Relaxed structures: R-3 CaSnO3(0001) on P63/mmc MoS2(0001)

1 cell of CaSnO3(0001) on 3 of MoS2(0001), with [11-20] along [1-100]; the film is strained by −0.1% and −0.1% in the plane and +0.1% along its normal. The learned potential PET-MAD placed the film on the substrate, for up to three pairs of terminations. DFT then relaxed up to 6 Å on each side of the interface, with the rest of the substrate held and the rest of the film rigid, and the same atoms of each slab alone.

The strained slab of R-3 CaSnO3(0001) alone (8 Ca, 24 O and 8 Sn atoms), relaxed in r2SCAN+rVV10:
40
Lattice="0 5.4989 0 -4.7622 -2.7494 0 0 0 32" pbc="T T F"
Ca -3.178 -1.821 6.59
O -0.237 -0.077 7.201
O -3.138 0.259 7.202
O -1.397 2.604 7.202
Sn -0.003 3.678 8.234
Sn -1.591 0.929 8.441
O -3.244 1.612 9.512
O -0.173 2.019 9.512
O -1.356 4.655 9.513
Ca -3.178 -1.821 10.483
Ca -0.003 3.678 11.354
O -4.672 -2.489 12.29
O -3.01 -0.192 12.291
O -1.852 2.719 12.291
Sn -1.59 0.929 13.264
Sn -3.178 -1.82 13.643
O -1.758 -0.699 14.617
O -0.096 1.597 14.617
O -2.915 1.889 14.617
Ca -0.002 3.678 15.559
Ca -1.591 0.928 16.439
O -3.439 -0.031 17.381
O -4.598 2.558 17.381
O -1.497 3.01 17.38
Sn -3.178 -1.82 18.354
Sn -0.003 3.679 18.734
O -4.503 -0.86 19.708
O -3.345 2.05 19.707
O -1.684 4.346 19.707
Ca -1.589 0.929 20.649
Ca -3.178 -1.822 21.523
O -0.246 -0.049 22.476
O -3.109 0.253 22.476
O -1.415 2.583 22.475
Sn -0.003 3.679 23.547
Sn -1.59 0.929 23.762
O -3.219 1.613 24.785
O -0.184 1.999 24.786
O -1.367 4.676 24.786
Ca -3.177 -1.82 25.456
